Relaxed structures from a DFT study of these cases:
- solid Nb(NMe2)4Cl; molecular crystal, 4 formula units per primitive cell, hypothetical packing copied from the Ta analogue
- gaseous Nb(NMe2)4Cl; 4 formula units per primitive cell, hypothetical packing copied from the Ta analogue

They can include metastable forms, forms that only their symmetry keeps from distorting, and reference structures, such as a clean host or a free molecule. Many lattices were held, and may come from another functional.

The crystal (NbC8H24N4Cl), relaxed in rev-vdW-DF2 with the lattice free:
{"group": "P2_1/c", "cell": {"a": 8.52, "b": 11.488, "c": 15.382, "beta": 111.17}, "sites": [["C", "4e", 0.0442, 0.236, 0.5268], ["C", "4e", 0.1022, 0.6447, 0.2388], ["C", "4e", 0.1167, 0.5883, 0.9333], ["C", "4e", 0.1731, 0.552, 0.6774], ["C", "4e", 0.272, 0.5379, 0.5513], ["C", "4e", 0.3547, 0.1609, 0.8247], ["C", "4e", 0.3841, 0.7146, 0.3272], ["C", "4e", 0.396, 0.1922, 0.4427], ["Cl", "4e", 0.3987, 0.5023, 0.1311], ["H", "4e", 0.0063, 0.6385, 0.1682], ["H", "4e", 0.0277, 0.5173, 0.9318], ["H", "4e", 0.049, 0.5148, 0.6341], ["H", "4e", 0.05, 0.2041, 0.9723], ["H", "4e", 0.0512, 0.6995, 0.2818], ["H", "4e", 0.0668, 0.2128, 0.0915], ["H", "4e", 0.0732, 0.6269, 0.8624], ["H", "4e", 0.1229, 0.556, 0.2694], ["H", "4e", 0.1479, 0.172, 0.542], ["H", "4e", 0.1493, 0.509, 0.4999], ["H", "4e", 0.1543, 0.6095, 0.7299], ["H", "4e", 0.2417, 0.2037, 0.774], ["H", "4e", 0.242, 0.5504, 0.9485], ["H", "4e", 0.2548, 0.0214, 0.2143], ["H", "4e", 0.2863, 0.1394, 0.3997], ["H", "4e", 0.3092, 0.1002, 0.8669], ["H", "4e", 0.3373, 0.7235, 0.8675], ["H", "4e", 0.3413, 0.0418, 0.0847], ["H", "4e", 0.3425, 0.5815, 0.5131], ["H", "4e", 0.3516, 0.2452, 0.9836], ["H", "4e", 0.4145, 0.1095, 0.785], ["H", "4e", 0.419, 0.6326, 0.3677], ["H", "4e", 0.4854, 0.1322, 0.4914], ["H", "4e", 0.4989, 0.7474, 0.8215], ["N", "4e", 0.118, 0.6762, 0.002], ["N", "4e", 0.2483, 0.6154, 0.6205], ["N", "4e", 0.258, 0.6921, 0.236], ["N", "4e", 0.4698, 0.2459, 0.8846], ["Nb", "4e", 0.3065, 0.713, 0.1211]]}

A free molecule (8 C, 1 Cl, 24 H, 4 N and 1 Nb atoms), relaxed in rev-vdW-DF2:
38
pbc="F F F"
H 1.327 -2.845 -2.097
H 0.823 -2.901 -0.38
H 2.554 -2.806 -0.787
H 3.426 -0.581 -1.723
H 2.259 0.757 -1.877
H 2.175 -0.626 -3.008
H 0.349 2.363 -1.459
H -0.12 3.694 -0.362
H 1.607 3.312 -0.605
H 1.756 2.987 1.968
H 0.601 1.86 2.707
H 0.008 3.399 2.01
H -1.676 -0.793 3.471
H 0.008 -0.183 3.385
H -0.289 -1.929 3.494
H -1.333 -3.095 1.501
H -2.666 -1.911 1.581
H -1.733 -2.101 0.067
H -2.468 1.714 -1.358
H -2.143 1.33 0.36
H -3.148 0.233 -0.633
H -2.079 -1.081 -2.422
H -0.313 -0.931 -2.666
H -1.408 0.418 -3.103
Cl 2.348 -0.312 1.912
N 1.478 -1.011 -1.039
N 0.535 1.923 0.595
N -0.722 -1.063 1.605
N -1.06 0.155 -1.026
C 1.545 -2.456 -1.082
C 2.372 -0.336 -1.956
C 0.598 2.863 -0.511
C 0.733 2.57 1.881
C -0.666 -0.982 3.057
C -1.655 -2.088 1.163
C -2.256 0.893 -0.642
C -1.215 -0.386 -2.362
Nb 0.449 -0.053 0.342

A free molecule (8 C, 1 Cl, 24 H, 4 N and 1 Nb atoms), relaxed in rev-vdW-DF2:
38
pbc="F F F"
H 2.617 2.442 1.669
H 1.137 1.894 2.515
H 1.129 3.446 1.655
H 1.29 3.366 -0.931
H 1.385 1.741 -1.679
H 2.756 2.37 -0.718
H -1.143 2.085 -1.886
H -2.169 1.028 -2.902
H -2.901 2.021 -1.598
H -3.842 -0.102 -0.509
H -2.69 -1.404 -0.12
H -3.116 -1.079 -1.829
H 0.165 0.09 3.378
H 0.842 -1.564 3.515
H -0.921 -1.281 3.673
H 0.521 -3.164 1.75
H -1.252 -2.971 1.799
H -0.365 -2.696 0.268
H 2.236 -2.222 -0.685
H 2.431 -0.704 0.24
H 2.824 -0.752 -1.506
H -0.661 -0.987 -2.584
H 0.441 -2.38 -2.363
H 1.041 -0.896 -3.138
Cl -1.679 1.618 1.956
N 1.081 1.728 0.408
N -1.822 0.34 -0.923
N -0.155 -1.155 1.698
N 0.749 -0.745 -1.04
C 1.511 2.407 1.62
C 1.65 2.327 -0.788
C -2.016 1.413 -1.873
C -2.915 -0.606 -0.846
C -0.007 -0.965 3.132
C -0.321 -2.56 1.358
C 2.122 -1.12 -0.729
C 0.369 -1.271 -2.337
Nb -0.32 0.31 0.351
